Relaxed point defects in AgGa5Se8 (P1)

Each is one defect in a periodic cell, named by the atoms that it adds and removes. Nearby atoms may have rearranged, and its site needn't be the most stable one. Unless it was free, the lattice is the bulk crystal's, which may come from another functional.

Ga in place of one Se atom (Ag10Ga51Se79, charge +2, atomic moments summing to 0.7 μB), loosely relaxed in r2SCAN+rVV10:
140
Lattice="-1.2124 -11.1203 0.006 -3.1312 0.3464 -11.8385 22.1216 -5.2092 -11.8311" pbc="T T T"
Se 16.427 -11.589 -22.498
Se 17.063 -6.032 -22.491
Ga 17.523 -13.132 -21.099
Ga 18.159 -7.615 -21.131
Se 13.402 -11.254 -20.62
Se 14.009 -5.688 -20.617
Se 15.699 -14.431 -20.022
Se 16.301 -8.864 -20.029
Ga 11.797 -9.73 -19.566
Ga 12.389 -4.179 -19.559
Se 18.804 -11.809 -19.405
Se 19.394 -6.259 -19.412
Ga 14.24 -12.764 -18.94
Ga 14.846 -7.201 -18.941
Se 10.217 -10.937 -18.271
Ga 17.238 -10.281 -18.303
Se 10.808 -5.402 -18.273
Ga 17.84 -4.74 -18.3
Se 12.361 -13.892 -17.878
Se 12.969 -8.331 -17.876
Ga 19.631 -13.36 -17.707
Ga 20.24 -7.826 -17.735
Ga 8.538 -9.43 -17.515
Ga 9.122 -3.903 -17.508
Se 15.469 -11.538 -17.168
Se 16.064 -5.978 -17.162
Se 17.793 -14.542 -16.613
Se 6.757 -10.767 -16.622
Se 18.391 -8.974 -16.616
Se 7.322 -5.209 -16.579
Ga 13.929 -9.83 -16.217
Ga 14.524 -4.269 -16.218
Se 9.206 -13.592 -15.902
Se 9.746 -7.999 -15.847
Ag 5.401 -8.917 -15.429
Se 12.095 -11.15 -15.263
Se 12.702 -5.608 -15.267
Ag 5.821 -3.469 -15.349
Ga 19.351 -10.522 -14.885
Ga 19.977 -4.966 -14.898
Se 14.611 -14.026 -14.784
Ga 7.642 -12.034 -14.838
Se 15.229 -8.475 -14.78
Ga 8.129 -6.486 -14.762
Se 3.354 -10.223 -14.282
Se 17.592 -11.916 -14.181
Ga 10.636 -9.514 -14.194
Se 18.203 -6.339 -14.194
Se 3.811 -4.707 -14.172
Ga 11.226 -3.98 -14.209
Se 20.132 -14.672 -13.591
Se 20.724 -9.075 -13.626
Se 7.238 -2.134 -13.582
Ga 13.103 -12.65 -13.547
Ga 13.724 -7.09 -13.548
Se 6.521 -7.728 -13.437
Se 8.764 -10.654 -13.136
Se 9.357 -5.11 -13.12
Ag 16.021 -10.206 -12.977
Ga 2.003 -8.487 -13.016
Ag 16.621 -4.638 -12.994
Ga 4.401 -11.791 -12.663
Ga 4.816 -6.25 -12.593
Se 11.24 -13.896 -12.481
Se 11.869 -8.331 -12.467
Ga 18.533 -13.27 -12.401
Ga 19.144 -7.681 -12.408
Se 0.083 -9.89 -12.261
Se 0.93 -4.389 -12.241
Se 3.82 -2.032 -11.901
Se 14.077 -11.44 -11.77
Ag -4.258 -10.772 -11.791
Se 14.687 -5.871 -11.772
Ag -3.71 -5.2 -11.841
Ga 9.763 -12.183 -11.515
Ga 10.392 -6.619 -11.499
Se 16.895 -14.552 -11.226
Se 5.583 -10.247 -11.162
Se 17.511 -8.971 -11.235
Ga -1.356 -8.147 -11.199
Ag 2.516 -6.644 -11.22
Se 6.265 -4.814 -11.146
Ga -0.637 -2.847 -11.149
Se 9.107 -2.345 -10.553
Ag 1.261 -11.474 -10.469
Se 8.555 -7.942 -10.532
Ga 15.252 -13.048 -10.402
Ga 15.863 -7.478 -10.404
Ga 3.975 -8.551 -10.177
Ga 4.672 -3.302 -10.081
Se 11.059 -10.857 -10.043
Se -2.915 -9.458 -9.959
Se 11.661 -5.248 -10.047
Se -2.361 -4.031 -9.952
Se 0.178 -6.913 -9.781
Se 13.456 -14.336 -9.478
Ga 6.429 -11.824 -9.487
Se 14.067 -8.772 -9.49
Ga 7.132 -6.307 -9.442
Se 0.356 -1.446 -9.449
Se 3.016 -4.652 -9.016
Se 2.558 -9.977 -8.819
Ga 9.577 -9.452 -8.84
Ga 10.165 -3.842 -8.849
Se 5.249 -7.399 -8.371
Se 5.787 -1.893 -8.408
Ag 11.967 -12.576 -8.255
Ag 12.571 -6.995 -8.292
Ga 0.83 -8.497 -8.121
Ga 1.44 -3.07 -8.132
Se 7.697 -10.691 -7.761
Se 8.337 -5.085 -7.734
Se 9.934 -13.753 -7.065
Se -1.018 -9.763 -7.071
Se 10.553 -8.191 -7.097
Se -0.422 -4.285 -7.019
Ga 6.232 -8.994 -6.816
Ga 6.838 -3.402 -6.79
Se 2.712 -1.689 -6.464
Se 2.078 -7.169 -6.414
Se 4.365 -10.329 -5.857
Se 4.998 -4.764 -5.86
Ga -0.093 -11.279 -5.39
Se 7.554 -7.645 -5.384
Ga 0.511 -5.681 -5.277
Se 8.114 -2.059 -5.294
Ga 2.826 -8.809 -4.777
Ga 3.52 -3.21 -4.721
Ga 5.293 -11.85 -4.162
Se -1.203 -6.961 -4.157
Ga 6.079 -6.256 -4.177
Se -0.585 -1.392 -4.214
Se 1.031 -9.989 -3.636
Se 1.669 -4.343 -3.593
Se 4.118 -7.479 -3.171
Se 4.818 -2.044 -3.01
Ga 2.005 -11.604 -2.016
Ga 2.619 -5.867 -1.872
Se 0.88 -7.329 -1.244
Se 1.535 -1.848 -1.102

Ga in place of one Se atom (Ag10Ga51Se79, charge -2, atomic moments summing to 0.6 μB), loosely relaxed in r2SCAN+rVV10:
140
Lattice="-1.2124 -11.1203 0.006 -3.1312 0.3464 -11.8385 22.1216 -5.2092 -11.8311" pbc="T T T"
Se 16.418 -11.61 -22.556
Se 17.027 -6.043 -22.518
Ga 17.486 -13.178 -21.136
Ga 18.13 -7.628 -21.139
Se 13.413 -11.304 -20.614
Se 14.037 -5.769 -20.584
Se 16.278 -8.95 -20.161
Se 15.738 -14.456 -19.993
Ga 11.795 -9.802 -19.568
Se 18.795 -11.81 -19.461
Se 19.448 -6.25 -19.523
Ga 12.517 -4.196 -19.53
Ga 14.259 -12.849 -18.94
Ga 15.005 -7.235 -18.78
Ga 17.214 -10.294 -18.412
Se 10.19 -11.021 -18.295
Se 10.856 -5.395 -18.284
Ga 17.759 -4.948 -18.194
Se 12.932 -8.409 -17.944
Se 12.42 -13.947 -17.819
Ga 20.227 -7.777 -17.833
Ga 8.561 -9.479 -17.522
Ga 9.187 -3.905 -17.513
Se 15.47 -11.531 -17.202
Ga 16.164 -6.244 -16.886
Se 17.84 -14.504 -16.729
Se 18.375 -8.96 -16.724
Se 6.771 -10.777 -16.597
Se 7.396 -5.213 -16.6
Ga 13.897 -9.846 -16.292
Ga 14.705 -4.451 -16.171
Se 9.246 -13.609 -15.868
Se 9.844 -8.039 -15.91
Ag 5.245 -9.03 -15.393
Ag 5.866 -3.472 -15.395
Se 12.1 -11.163 -15.239
Se 12.657 -5.565 -15.193
Ga 19.336 -10.486 -14.979
Ga 19.936 -4.886 -15.018
Ga 7.651 -12.078 -14.84
Se 15.176 -8.436 -14.846
Ga 8.253 -6.521 -14.836
Se 14.585 -13.949 -14.749
Se 18.165 -6.289 -14.283
Se 17.576 -11.872 -14.242
Se 3.264 -10.259 -14.2
Ga 10.649 -9.536 -14.201
Se 3.876 -4.699 -14.211
Ga 11.224 -3.986 -14.13
Se 20.097 -14.639 -13.662
Se 20.673 -9.026 -13.696
Se 6.673 -7.776 -13.58
Ga 13.679 -7.068 -13.552
Se 7.288 -2.207 -13.581
Ga 13.119 -12.625 -13.503
Se 8.778 -10.686 -13.136
Se 9.338 -5.141 -13.093
Ag 15.968 -10.201 -13.033
Ag 16.578 -4.624 -13.018
Ga 4.389 -11.844 -12.789
Ga 4.992 -6.285 -12.795
Ga 18.507 -13.249 -12.466
Se 11.863 -8.366 -12.454
Ga 19.094 -7.641 -12.463
Se 11.253 -13.886 -12.426
Se 0.231 -9.679 -12.427
Se 0.85 -4.128 -12.437
Ag 21.472 -10.709 -11.912
Se 3.218 -7.609 -11.889
Se 3.829 -2.051 -11.894
Ag 20.896 -16.297 -11.847
Se 14.675 -5.891 -11.769
Se 14.072 -11.42 -11.714
Ga 9.776 -12.195 -11.488
Ga 10.383 -6.663 -11.496
Se 16.892 -14.551 -11.27
Se 17.463 -8.954 -11.304
Ga -0.734 -2.731 -11.261
Se 5.657 -10.417 -11.151
Ga -1.354 -8.282 -11.248
Se 6.25 -4.856 -11.151
Ag 1.18 -11.363 -10.693
Ag 1.774 -5.81 -10.685
Se 8.544 -7.982 -10.522
Se 9.156 -2.407 -10.523
Ga 15.266 -13.065 -10.393
Ga 15.872 -7.461 -10.35
Ga 4.059 -8.882 -10.097
Se -2.376 -3.994 -10.061
Ga 4.657 -3.322 -10.095
Se 11.047 -10.862 -10.007
Se -2.983 -9.529 -10.011
Se 11.662 -5.318 -10.024
Se 13.501 -14.387 -9.455
Ga 6.478 -11.917 -9.452
Se 14.07 -8.799 -9.478
Se -0.261 -6.948 -9.527
Ga 7.085 -6.359 -9.463
Se 0.367 -1.396 -9.549
Se 2.47 -10.087 -8.796
Ga 9.557 -9.468 -8.804
Se 3.072 -4.535 -8.793
Ga 10.171 -3.922 -8.819
Se 5.211 -7.495 -8.409
Se 5.815 -1.935 -8.408
Ag 11.962 -12.65 -8.291
Ag 12.605 -7.037 -8.244
Ga 0.823 -8.496 -8.127
Ga 1.422 -2.944 -8.133
Se 7.693 -10.703 -7.733
Se 8.3 -5.145 -7.745
Se -1.005 -9.772 -7.064
Se 10.556 -8.215 -7.069
Se -0.405 -4.234 -7.07
Se 11.149 -2.669 -7.071
Ga 6.208 -9.008 -6.763
Ga 6.819 -3.449 -6.768
Se 2.095 -7.175 -6.43
Se 2.691 -1.619 -6.436
Ga -2.463 -8.124 -5.923
Se 4.377 -10.321 -5.809
Se 4.984 -4.757 -5.812
Ga -0.096 -11.218 -5.342
Se 7.516 -7.647 -5.344
Ga 0.534 -5.643 -5.338
Se 8.124 -2.091 -5.344
Ga 2.882 -8.732 -4.706
Ga 3.498 -3.162 -4.706
Se -0.622 -1.366 -4.254
Se -1.178 -6.908 -4.216
Ga 5.393 -11.85 -4.114
Ga 5.994 -6.291 -4.118
Se 1.044 -9.919 -3.634
Se 1.664 -4.348 -3.631
Se 4.182 -7.532 -3.052
Se 4.793 -1.963 -3.051
Ga 2.047 -11.468 -1.92
Ga 2.657 -5.913 -1.923
Se 0.876 -7.285 -1.211
Se 1.486 -1.726 -1.213

Ga in place of one Ag atom (Ag9Ga51Se80, charge +2), relaxed in r2SCAN+rVV10:
140
Lattice="-1.2124 -11.1203 0.006 -3.1312 0.3464 -11.8385 22.1216 -5.2092 -11.8311" pbc="T T T"
Se 17.148 -5.988 -22.606
Se 16.423 -11.558 -22.49
Ga 17.454 -13.145 -21.099
Ga 18.183 -7.574 -21.069
Se 13.398 -11.249 -20.625
Se 14.027 -5.689 -20.639
Se 16.299 -8.815 -20.066
Se 15.672 -14.436 -19.997
Ga 11.772 -9.74 -19.561
Ga 12.386 -4.178 -19.574
Se 18.773 -11.84 -19.448
Se 19.407 -6.218 -19.39
Ga 14.201 -12.753 -18.933
Ga 14.821 -7.185 -18.936
Ga 17.215 -10.29 -18.352
Se 10.218 -10.973 -18.285
Se 10.834 -5.419 -18.299
Ga 17.825 -4.734 -18.272
Se 12.351 -13.9 -17.878
Se 12.975 -8.342 -17.88
Ga 8.53 -9.466 -17.507
Ga 9.147 -3.91 -17.514
Se 15.468 -11.53 -17.193
Se 16.055 -5.98 -17.16
Se 18.377 -8.985 -16.659
Se 17.812 -14.518 -16.601
Se 6.764 -10.797 -16.612
Se 7.374 -5.235 -16.617
Ga 13.918 -9.838 -16.205
Ga 14.508 -4.273 -16.206
Se 9.24 -13.611 -15.905
Se 9.839 -8.045 -15.909
Ag 5.251 -9.051 -15.386
Ag 5.858 -3.498 -15.384
Se 12.104 -11.175 -15.273
Se 12.708 -5.622 -15.271
Ga 19.978 -5.019 -14.991
Ga 19.361 -10.527 -14.946
Se 14.621 -14.015 -14.81
Ga 7.627 -12.088 -14.842
Se 15.236 -8.486 -14.783
Ga 8.228 -6.524 -14.841
Se 17.626 -11.945 -14.195
Se 3.253 -10.257 -14.186
Ga 10.625 -9.546 -14.201
Se 18.164 -6.303 -14.241
Se 3.845 -4.692 -14.193
Ga 11.231 -3.991 -14.197
Se 20.724 -9.069 -13.677
Ga 13.096 -12.661 -13.551
Se 6.662 -7.778 -13.573
Ga 13.702 -7.115 -13.553
Se 7.281 -2.227 -13.579
Se 20.113 -14.764 -13.492
Se 8.781 -10.711 -13.142
Se 9.384 -5.15 -13.138
Ag 16.058 -10.21 -12.983
Ag 16.585 -4.613 -13
Ga 4.383 -11.858 -12.791
Ga 4.979 -6.284 -12.789
Se 11.271 -13.922 -12.474
Se 11.875 -8.369 -12.476
Ga 19.106 -7.705 -12.537
Se 0.267 -9.728 -12.419
Se 0.806 -4.087 -12.43
Ga 18.474 -13.221 -12.34
Se 3.193 -7.601 -11.874
Se 3.814 -2.065 -11.89
Se 14.102 -11.434 -11.793
Ga -4.336 -10.767 -11.83
Se 14.687 -5.883 -11.79
Ga 9.773 -12.219 -11.492
Ga 10.381 -6.662 -11.495
Ga -1.272 -8.275 -11.331
Se 16.871 -14.549 -11.218
Se 5.643 -10.424 -11.159
Se 17.552 -8.933 -11.241
Se 6.254 -4.865 -11.157
Ga -0.714 -2.755 -11.159
Ag 1.72 -5.82 -10.686
Ag 1.185 -11.414 -10.646
Se 8.545 -7.985 -10.539
Se 9.15 -2.425 -10.545
Ga 15.218 -13.035 -10.384
Ga 15.85 -7.47 -10.405
Se -3.086 -9.569 -10.144
Ga 4.069 -8.878 -10.099
Ga 4.669 -3.334 -10.099
Se 11.058 -10.864 -10.041
Se 11.659 -5.301 -10.044
Se -2.408 -3.983 -9.985
Se 13.443 -14.351 -9.493
Ga 6.481 -11.923 -9.466
Se 14.079 -8.787 -9.504
Se -0.352 -6.978 -9.527
Ga 7.088 -6.364 -9.464
Se 0.318 -1.376 -9.483
Se 2.455 -10.085 -8.788
Ga 9.55 -9.484 -8.824
Se 3.044 -4.553 -8.808
Ga 10.155 -3.918 -8.826
Se 5.21 -7.501 -8.404
Se 5.812 -1.942 -8.417
Ag 11.941 -12.593 -8.264
Ag 12.557 -7.039 -8.28
Ga 0.839 -8.486 -8.143
Ga 1.444 -2.95 -8.128
Se 7.702 -10.727 -7.737
Se 8.306 -5.158 -7.741
Se -1.029 -9.77 -7.072
Se 10.551 -8.225 -7.089
Se 11.151 -2.667 -7.081
Se -0.414 -4.238 -7.041
Ga 6.224 -9.02 -6.776
Ga 6.825 -3.453 -6.783
Se 2.09 -7.156 -6.444
Se 2.703 -1.619 -6.446
Ga -2.456 -8.158 -5.911
Ga -1.867 -2.626 -5.909
Se 4.373 -10.332 -5.811
Se 4.987 -4.777 -5.822
Ga -0.055 -11.217 -5.37
Se 7.524 -7.668 -5.34
Ga 0.552 -5.659 -5.321
Se 8.109 -2.108 -5.325
Ga 2.927 -8.715 -4.727
Ga 3.527 -3.184 -4.73
Se -1.203 -6.937 -4.202
Se -0.565 -1.387 -4.228
Ga 5.405 -11.842 -4.105
Ga 6.027 -6.291 -4.12
Se 1.034 -9.888 -3.658
Se 1.665 -4.337 -3.627
Se 4.191 -7.532 -3.042
Se 4.757 -1.971 -3.032
Ga 2.084 -11.417 -2.002
Ga 2.677 -5.915 -1.958
Se 0.877 -7.28 -1.221
Se 1.431 -1.6 -1.089
Ag -0.602 -5.522 -0.034
